Relaxed surfaces of LiAg3Mn2O6 (C2/m)

Miller indices refer to the conventional cell with roughly a = 5.2 Å, b = 8.9 Å, c = 6.4 Å, beta = 105.8°. A slab's termination, or an adsorbate's site, needn't be the most stable one. Unless it was free, the lattice is the bulk crystal's, which may come from another functional.

A (13-1) slab with H2O added as an adsorbate (18 Ag, 2 H, 6 Li, 12 Mn and 37 O atoms, net moment 1.4 μB), relaxed in r2SCAN+U with the first 24 atoms held:
75
Lattice="8.7646 0 0 2.9301 12.769 0 0 0 20.5007" pbc="T T F"
O 1.644 1.229 6.042
O 7.097 1.259 6.034
O 4.171 7.643 6.038
O 7.483 7.613 6.052
O 4.373 1.27 6.231
O 10.213 7.653 6.238
Ag 1.496 3.243 6.457
Ag 7.294 3.239 6.546
Ag 4.374 9.624 6.547
Ag 7.341 9.628 6.461
Li 8.758 0.266 6.554
Ag 4.363 3.306 6.601
Li 5.834 6.648 6.559
Ag 10.208 9.689 6.604
Mn 2.911 0.169 6.683
Mn 5.842 0.197 6.692
Mn 2.917 6.579 6.697
Mn 8.751 6.552 6.689
O 1.46 5.299 6.787
O 7.313 11.686 6.79
O 7.417 5.24 7.139
O 4.278 5.3 7.146
O 4.505 11.627 7.133
O 10.131 11.686 7.141
O 2.856 0.513 8.474
O 5.907 0.542 8.482
O 2.959 6.906 8.499
O 8.697 6.885 8.484
O 8.778 0.492 8.581
O 5.847 6.882 8.605
Li 1.478 5.618 8.933
Ag 2.927 2.523 8.986
Ag 5.841 2.548 9.027
Ag 8.779 2.512 8.989
Mn 4.373 5.714 9.022
Mn 7.266 5.718 9.001
Ag 2.912 8.926 9.023
Ag 5.836 8.922 8.976
Ag 8.765 8.903 8.988
Mn 4.389 12.07 9.008
Li 7.286 12.065 9.012
Mn 10.27 12.134 8.999
O 5.826 4.576 9.438
O 2.915 10.956 9.407
O 3.036 4.497 9.515
O 8.688 4.52 9.547
O 8.87 10.911 9.502
O 5.748 10.893 9.565
O 4.466 12.587 10.823
O 4.245 6.228 10.898
O 7.386 6.18 10.871
O 10.118 12.602 10.851
O 7.34 12.534 10.997
Mn 8.73 4.882 11.339
O 10.158 6.207 11.257
Mn 8.76 11.288 11.282
Li 5.88 4.879 11.425
Mn 2.846 5.019 11.448
Ag 7.314 8.198 11.395
Ag 4.394 8.258 11.402
Li 2.933 11.219 11.422
Ag 1.493 1.796 11.465
Ag 4.382 1.765 11.53
Ag 7.316 1.834 11.453
Mn 5.836 11.387 11.469
Ag 10.168 8.258 11.554
O 7.329 10.224 11.812
O 1.428 3.845 11.899
O 7.466 3.826 11.983
O 4.545 10.192 11.981
O 10.047 10.25 11.955
O 4.278 3.827 12.195
O 5.833 12.252 13.111
H 4.209 3.739 13.152
H 5.268 11.74 13.701

A (13-1) slab with H2O added as an adsorbate (18 Ag, 2 H, 6 Li, 12 Mn and 37 O atoms), relaxed in r2SCAN+U with the first 24 atoms held:
75
Lattice="8.7646 0 0 2.9301 12.769 0 0 0 20.5007" pbc="T T F"
O 1.644 1.229 6.042
O 7.097 1.259 6.034
O 4.171 7.643 6.038
O 7.483 7.613 6.052
O 4.373 1.27 6.231
O 10.213 7.653 6.238
Ag 1.496 3.243 6.457
Ag 7.294 3.239 6.546
Ag 4.374 9.624 6.547
Ag 7.341 9.628 6.461
Li 8.758 0.266 6.554
Ag 4.363 3.306 6.601
Li 5.834 6.648 6.559
Ag 10.208 9.689 6.604
Mn 2.911 0.169 6.683
Mn 5.842 0.197 6.692
Mn 2.917 6.579 6.697
Mn 8.751 6.552 6.689
O 1.46 5.299 6.787
O 7.313 11.686 6.79
O 7.417 5.24 7.139
O 4.278 5.3 7.146
O 4.505 11.627 7.133
O 10.131 11.686 7.141
O 2.852 0.512 8.476
O 5.904 0.535 8.49
O 2.981 6.918 8.494
O 8.692 6.906 8.481
O 8.775 0.485 8.588
O 5.854 6.868 8.593
Ag 2.922 2.527 8.993
Ag 5.84 2.541 9.04
Ag 8.771 2.514 8.96
Li 1.46 5.721 9.003
Mn 4.406 5.735 9.009
Mn 7.283 5.707 8.996
Ag 2.92 8.925 9.033
Ag 5.856 8.895 8.956
Ag 8.77 8.931 9.003
Mn 4.366 12.089 8.983
Li 7.325 12.104 9.019
Mn 10.25 12.115 9.012
O 5.835 4.572 9.413
O 2.923 10.955 9.4
O 2.994 4.54 9.523
O 8.704 4.521 9.512
O 5.791 10.898 9.497
O 8.86 10.93 9.576
O 4.494 12.519 10.85
O 4.27 6.198 10.866
O 7.413 6.153 10.858
O 10.135 12.605 10.864
O 7.298 12.54 11.143
O 1.464 6.135 11.208
Mn 2.935 4.884 11.316
Mn 8.769 4.866 11.308
Mn 5.859 11.247 11.287
Ag 1.48 1.748 11.392
Li 5.854 4.798 11.447
Ag 7.341 8.158 11.398
Li 2.97 11.157 11.406
Mn 8.796 11.342 11.382
Ag 4.346 1.82 11.534
Ag 7.318 1.834 11.468
Ag 4.408 8.201 11.451
Ag 10.211 8.19 11.511
O 1.471 3.784 11.768
O 7.328 10.198 11.806
O 4.201 3.83 11.967
O 7.511 3.814 11.979
O 4.615 10.182 11.968
O 10.115 10.193 11.959
H 9.58 11.041 13.401
O 8.955 11.815 13.42
H 8.142 11.484 13.822

A (13-1) slab with H2O added as an adsorbate (18 Ag, 2 H, 6 Li, 12 Mn and 37 O atoms), relaxed in r2SCAN+U with the first 24 atoms held:
75
Lattice="8.7646 0 0 2.9301 12.769 0 0 0 20.5007" pbc="T T F"
O 1.644 1.229 6.042
O 7.097 1.259 6.034
O 4.171 7.643 6.038
O 7.483 7.613 6.052
O 4.373 1.27 6.231
O 10.213 7.653 6.238
Ag 1.496 3.243 6.457
Ag 7.294 3.239 6.546
Ag 4.374 9.624 6.547
Ag 7.341 9.628 6.461
Li 8.758 0.266 6.554
Ag 4.363 3.306 6.601
Li 5.834 6.648 6.559
Ag 10.208 9.689 6.604
Mn 2.911 0.169 6.683
Mn 5.842 0.197 6.692
Mn 2.917 6.579 6.697
Mn 8.751 6.552 6.689
O 1.46 5.299 6.787
O 7.313 11.686 6.79
O 7.417 5.24 7.139
O 4.278 5.3 7.146
O 4.505 11.627 7.133
O 10.131 11.686 7.141
O 2.853 0.508 8.479
O 5.905 0.54 8.487
O 2.978 6.918 8.494
O 8.695 6.896 8.482
O 8.781 0.486 8.588
O 5.853 6.877 8.596
Ag 2.918 2.525 8.999
Ag 5.837 2.545 9.033
Ag 8.772 2.516 8.961
Li 1.459 5.716 8.999
Mn 4.404 5.738 9.008
Mn 7.279 5.708 8.996
Ag 2.916 8.926 9.032
Ag 5.85 8.915 8.97
Ag 8.766 8.911 8.997
Mn 4.378 12.079 8.999
Li 7.303 12.103 9.018
Mn 10.262 12.127 8.997
O 5.832 4.574 9.411
O 2.916 10.956 9.4
O 2.991 4.542 9.524
O 8.701 4.522 9.515
O 8.849 10.925 9.509
O 5.779 10.905 9.566
O 4.27 6.195 10.864
O 7.407 6.156 10.859
O 4.477 12.544 10.858
O 10.123 12.586 10.856
O 7.328 12.545 11.139
O 1.46 6.148 11.214
Mn 2.931 4.891 11.317
Mn 8.764 4.872 11.31
Mn 8.785 11.28 11.294
Ag 1.475 1.765 11.413
Ag 7.312 1.823 11.449
Li 5.851 4.794 11.445
Ag 4.382 8.195 11.432
Ag 7.319 8.162 11.398
Li 2.92 11.166 11.407
Mn 5.847 11.319 11.377
Ag 4.348 1.824 11.531
Ag 10.186 8.206 11.541
O 1.467 3.799 11.779
O 7.323 10.203 11.805
O 4.196 3.833 11.966
O 7.508 3.806 11.967
O 4.539 10.161 11.97
O 10.041 10.222 11.961
H 5.052 11.025 13.39
O 5.667 11.81 13.411
H 6.479 11.499 13.828

A (13-1) slab with NH3 added as an adsorbate (18 Ag, 3 H, 6 Li, 12 Mn, 1 N and 36 O atoms), relaxed in r2SCAN+U with the first 24 atoms held:
76
Lattice="8.7646 0 0 2.9301 12.769 0 0 0 20.5007" pbc="T T F"
O 1.644 1.229 6.042
O 7.097 1.259 6.034
O 4.171 7.643 6.038
O 7.483 7.613 6.052
O 4.373 1.27 6.231
O 10.213 7.653 6.238
Ag 1.496 3.243 6.457
Ag 7.294 3.239 6.546
Ag 4.374 9.624 6.547
Ag 7.341 9.628 6.461
Li 8.758 0.266 6.554
Ag 4.363 3.306 6.601
Li 5.834 6.648 6.559
Ag 10.208 9.689 6.604
Mn 2.911 0.169 6.683
Mn 5.842 0.197 6.692
Mn 2.917 6.579 6.697
Mn 8.751 6.552 6.689
O 1.46 5.299 6.787
O 7.313 11.686 6.79
O 7.417 5.24 7.139
O 4.278 5.3 7.146
O 4.505 11.627 7.133
O 10.131 11.686 7.141
O 2.853 0.513 8.477
O 5.906 0.538 8.488
O 2.979 6.922 8.493
O 8.693 6.894 8.483
O 8.78 0.485 8.584
O 5.856 6.869 8.597
Ag 2.923 2.532 8.998
Ag 5.837 2.543 9.036
Ag 8.774 2.513 8.956
Li 1.46 5.716 8.994
Mn 4.405 5.741 9.009
Mn 7.283 5.7 8.997
Ag 2.912 8.931 9.026
Ag 5.865 8.894 8.986
Ag 8.748 8.901 9.047
Mn 4.371 12.09 8.991
Li 7.316 12.101 8.988
Mn 10.26 12.125 9.004
O 5.827 4.571 9.414
O 2.921 10.957 9.411
O 2.993 4.547 9.529
O 8.71 4.514 9.512
O 5.791 10.904 9.519
O 8.849 10.932 9.528
O 7.415 6.131 10.847
O 4.262 6.217 10.862
O 4.493 12.536 10.854
O 10.132 12.598 10.858
O 1.458 6.151 11.225
O 7.317 12.558 11.199
Mn 2.934 4.901 11.32
Mn 8.769 4.865 11.307
Mn 5.868 11.272 11.309
Mn 8.79 11.298 11.316
Ag 1.485 1.763 11.395
Li 5.865 4.799 11.437
Ag 4.376 8.229 11.435
Li 2.951 11.182 11.444
Ag 4.352 1.843 11.544
Ag 7.321 1.828 11.452
Ag 7.308 8.113 11.521
Ag 10.183 8.213 11.542
O 1.48 3.796 11.78
O 7.334 10.218 11.773
O 7.517 3.804 11.981
O 4.206 3.855 11.978
O 4.624 10.202 12.01
O 10.05 10.23 11.974
H 5.96 8.98 13.819
N 6.61 8.203 13.897
H 6.168 7.467 14.434
H 7.409 8.535 14.423

A (13-1) slab with NH3 added as an adsorbate (18 Ag, 3 H, 6 Li, 12 Mn, 1 N and 36 O atoms), relaxed in r2SCAN+U with the first 24 atoms held:
76
Lattice="8.7646 0 0 2.9301 12.769 0 0 0 20.5007" pbc="T T F"
O 1.644 1.229 6.042
O 7.097 1.259 6.034
O 4.171 7.643 6.038
O 7.483 7.613 6.052
O 4.373 1.27 6.231
O 10.213 7.653 6.238
Ag 1.496 3.243 6.457
Ag 7.294 3.239 6.546
Ag 4.374 9.624 6.547
Ag 7.341 9.628 6.461
Li 8.758 0.266 6.554
Ag 4.363 3.306 6.601
Li 5.834 6.648 6.559
Ag 10.208 9.689 6.604
Mn 2.911 0.169 6.683
Mn 5.842 0.197 6.692
Mn 2.917 6.579 6.697
Mn 8.751 6.552 6.689
O 1.46 5.299 6.787
O 7.313 11.686 6.79
O 7.417 5.24 7.139
O 4.278 5.3 7.146
O 4.505 11.627 7.133
O 10.131 11.686 7.141
O 2.851 0.53 8.476
O 5.907 0.533 8.49
O 2.97 6.91 8.497
O 8.694 6.885 8.481
O 8.778 0.484 8.586
O 5.848 6.863 8.597
Ag 5.849 2.544 9.016
Ag 8.782 2.509 8.951
Ag 2.932 2.557 8.998
Li 1.485 5.672 9.009
Mn 4.374 5.713 9.03
Mn 7.269 5.704 8.985
Ag 2.926 8.923 9.033
Ag 5.857 8.893 8.952
Ag 8.773 8.901 8.991
Mn 4.374 12.097 8.989
Li 7.315 12.097 8.989
Mn 10.263 12.118 9.002
O 5.828 4.566 9.421
O 2.929 10.957 9.409
O 8.691 4.505 9.502
O 5.788 10.903 9.503
O 8.857 10.915 9.515
O 3.032 4.527 9.597
O 7.402 6.137 10.855
O 4.271 6.246 10.885
O 4.514 12.557 10.851
O 10.127 12.578 10.861
O 1.422 6.174 11.08
O 7.324 12.499 11.161
Mn 8.759 4.855 11.291
Mn 5.856 11.251 11.296
Mn 8.794 11.258 11.306
Ag 1.512 1.803 11.398
Ag 7.339 1.812 11.442
Li 5.909 4.852 11.391
Ag 7.331 8.134 11.394
Li 2.942 11.199 11.445
Ag 4.398 1.754 11.499
Mn 2.881 5.068 11.487
Ag 4.414 8.246 11.454
Ag 10.197 8.213 11.538
O 1.465 3.844 11.837
O 7.324 10.169 11.765
O 4.321 3.786 12.008
O 7.508 3.796 11.958
O 4.593 10.218 11.979
O 10.061 10.22 11.976
H 4.226 3.93 12.964
N 3.029 5.587 13.346
H 3.315 6.563 13.422
H 2.118 5.53 13.795

A (13-1) slab with NH3 added as an adsorbate (18 Ag, 3 H, 6 Li, 12 Mn, 1 N and 36 O atoms), relaxed in r2SCAN+U with the first 24 atoms held:
76
Lattice="8.7646 0 0 2.9301 12.769 0 0 0 20.5007" pbc="T T F"
O 1.644 1.229 6.042
O 7.097 1.259 6.034
O 4.171 7.643 6.038
O 7.483 7.613 6.052
O 4.373 1.27 6.231
O 10.213 7.653 6.238
Ag 1.496 3.243 6.457
Ag 7.294 3.239 6.546
Ag 4.374 9.624 6.547
Ag 7.341 9.628 6.461
Li 8.758 0.266 6.554
Ag 4.363 3.306 6.601
Li 5.834 6.648 6.559
Ag 10.208 9.689 6.604
Mn 2.911 0.169 6.683
Mn 5.842 0.197 6.692
Mn 2.917 6.579 6.697
Mn 8.751 6.552 6.689
O 1.46 5.299 6.787
O 7.313 11.686 6.79
O 7.417 5.24 7.139
O 4.278 5.3 7.146
O 4.505 11.627 7.133
O 10.131 11.686 7.141
O 2.848 0.523 8.476
O 5.904 0.531 8.49
O 2.979 6.917 8.496
O 8.697 6.893 8.481
O 8.775 0.482 8.589
O 5.852 6.866 8.595
Ag 5.856 8.897 8.949
Ag 5.834 2.538 9.032
Ag 8.775 2.509 8.955
Ag 2.922 2.552 9.001
Li 1.481 5.716 9.041
Mn 4.392 5.723 9.023
Mn 7.277 5.702 8.988
Ag 2.922 8.927 9.025
Ag 8.766 8.91 8.987
Mn 4.372 12.092 8.99
Li 7.311 12.093 8.981
Mn 10.257 12.119 9.003
O 5.836 4.568 9.401
O 2.923 10.955 9.407
O 8.703 4.51 9.499
O 5.791 10.903 9.506
O 8.845 10.922 9.518
O 3.01 4.546 9.586
O 7.408 6.127 10.856
O 4.293 6.221 10.882
O 4.502 12.534 10.854
O 10.119 12.577 10.863
O 1.444 6.155 11.149
O 7.315 12.511 11.215
Mn 8.781 4.856 11.288
Mn 5.856 11.247 11.302
Mn 8.785 11.264 11.311
Ag 1.496 1.772 11.397
Li 5.885 4.751 11.399
Mn 2.963 4.944 11.424
Ag 7.326 8.125 11.385
Ag 4.406 8.227 11.439
Li 2.94 11.184 11.437
Ag 4.36 1.799 11.491
Ag 7.326 1.814 11.45
Ag 10.186 8.203 11.515
O 1.478 3.808 11.817
O 7.322 10.161 11.764
O 4.273 3.792 11.922
O 7.535 3.793 11.976
O 4.593 10.197 11.978
O 10.055 10.209 11.963
N 2.995 5.539 13.426
H 3.236 6.51 13.596
H 3.705 4.931 13.821
H 2.1 5.337 13.855

A (13-1) slab with NH3 added as an adsorbate (18 Ag, 3 H, 6 Li, 12 Mn, 1 N and 36 O atoms), relaxed in r2SCAN+U with the first 24 atoms held:
76
Lattice="8.7646 0 0 2.9301 12.769 0 0 0 20.5007" pbc="T T F"
O 1.644 1.229 6.042
O 7.097 1.259 6.034
O 4.171 7.643 6.038
O 7.483 7.613 6.052
O 4.373 1.27 6.231
O 10.213 7.653 6.238
Ag 1.496 3.243 6.457
Ag 7.294 3.239 6.546
Ag 4.374 9.624 6.547
Ag 7.341 9.628 6.461
Li 8.758 0.266 6.554
Ag 4.363 3.306 6.601
Li 5.834 6.648 6.559
Ag 10.208 9.689 6.604
Mn 2.911 0.169 6.683
Mn 5.842 0.197 6.692
Mn 2.917 6.579 6.697
Mn 8.751 6.552 6.689
O 1.46 5.299 6.787
O 7.313 11.686 6.79
O 7.417 5.24 7.139
O 4.278 5.3 7.146
O 4.505 11.627 7.133
O 10.131 11.686 7.141
O 2.855 0.508 8.48
O 5.903 0.539 8.487
O 2.977 6.915 8.494
O 8.696 6.894 8.483
O 8.782 0.485 8.589
O 5.853 6.877 8.598
Ag 2.918 2.527 8.984
Ag 5.841 2.546 9.021
Ag 8.77 2.515 8.951
Li 1.46 5.705 8.984
Mn 4.405 5.737 9.007
Mn 7.28 5.708 8.995
Ag 2.917 8.924 9.032
Ag 5.85 8.92 8.968
Ag 8.766 8.91 8.998
Mn 4.383 12.073 9.005
Li 7.295 12.099 9.033
Mn 10.262 12.128 8.997
O 5.833 4.572 9.409
O 2.915 10.955 9.397
O 2.991 4.538 9.524
O 8.702 4.519 9.514
O 8.849 10.924 9.51
O 5.775 10.906 9.571
O 4.271 6.186 10.866
O 7.41 6.151 10.859
O 4.465 12.54 10.875
O 10.122 12.584 10.857
O 7.331 12.547 11.145
O 1.462 6.143 11.226
Mn 2.932 4.887 11.316
Mn 8.764 4.869 11.309
Mn 8.778 11.278 11.295
Ag 1.472 1.769 11.381
Ag 7.313 1.821 11.442
Li 5.851 4.792 11.44
Ag 4.391 8.19 11.417
Ag 7.318 8.159 11.396
Li 2.921 11.141 11.393
Mn 5.826 11.303 11.415
Ag 4.358 1.827 11.506
Ag 10.189 8.205 11.541
O 1.468 3.793 11.779
O 7.324 10.196 11.812
O 4.536 10.149 11.942
O 4.197 3.826 11.969
O 7.509 3.803 11.97
O 10.038 10.221 11.965
N 5.813 11.911 13.411
H 3.203 0.089 13.584
H 4.882 11.773 13.787
H 6.441 11.256 13.865

A (13-1) slab (18 Ag, 6 Li, 12 Mn and 36 O atoms), relaxed in r2SCAN+U with the first 24 atoms held:
72
Lattice="8.7646 0 0 2.9301 12.769 0 0 0 20.5007" pbc="T T F"
O 1.644 1.229 6.042
O 7.097 1.259 6.034
O 4.171 7.643 6.038
O 7.483 7.613 6.052
O 4.373 1.27 6.231
O 10.213 7.653 6.238
Ag 1.496 3.243 6.457
Ag 7.294 3.239 6.546
Ag 4.374 9.624 6.547
Ag 7.341 9.628 6.461
Li 8.758 0.266 6.554
Ag 4.363 3.306 6.601
Li 5.834 6.648 6.559
Ag 10.208 9.689 6.604
Mn 2.911 0.169 6.683
Mn 5.842 0.197 6.692
Mn 2.917 6.579 6.697
Mn 8.751 6.552 6.689
O 1.46 5.299 6.787
O 7.313 11.686 6.79
O 7.417 5.24 7.139
O 4.278 5.3 7.146
O 4.505 11.627 7.133
O 10.131 11.686 7.141
O 2.852 0.512 8.477
O 5.904 0.536 8.489
O 2.981 6.92 8.494
O 8.694 6.894 8.483
O 8.778 0.484 8.59
O 5.856 6.867 8.596
Ag 2.922 2.528 8.999
Ag 5.836 2.54 9.04
Ag 8.772 2.513 8.96
Li 1.462 5.719 9.006
Mn 4.405 5.736 9.01
Mn 7.282 5.7 8.997
Ag 2.92 8.925 9.041
Ag 5.855 8.897 8.961
Ag 8.77 8.911 9.002
Mn 4.37 12.086 8.991
Li 7.314 12.101 8.992
Mn 10.257 12.122 9.005
O 5.832 4.569 9.412
O 2.92 10.955 9.407
O 2.992 4.543 9.524
O 8.707 4.517 9.512
O 5.794 10.903 9.507
O 8.844 10.928 9.519
O 7.408 6.137 10.86
O 4.27 6.198 10.867
O 4.496 12.522 10.855
O 10.121 12.583 10.862
O 1.462 6.139 11.216
O 7.313 12.524 11.213
Mn 2.936 4.885 11.317
Mn 8.771 4.858 11.309
Mn 5.857 11.244 11.305
Mn 8.787 11.271 11.313
Ag 1.483 1.749 11.397
Li 5.857 4.788 11.448
Ag 7.33 8.133 11.399
Li 2.944 11.173 11.444
Ag 4.349 1.811 11.543
Ag 7.315 1.815 11.453
Ag 4.399 8.2 11.455
Ag 10.196 8.196 11.543
O 1.474 3.784 11.769
O 7.326 10.17 11.764
O 4.203 3.826 11.957
O 7.515 3.795 11.966
O 4.601 10.18 11.962
O 10.054 10.212 11.953
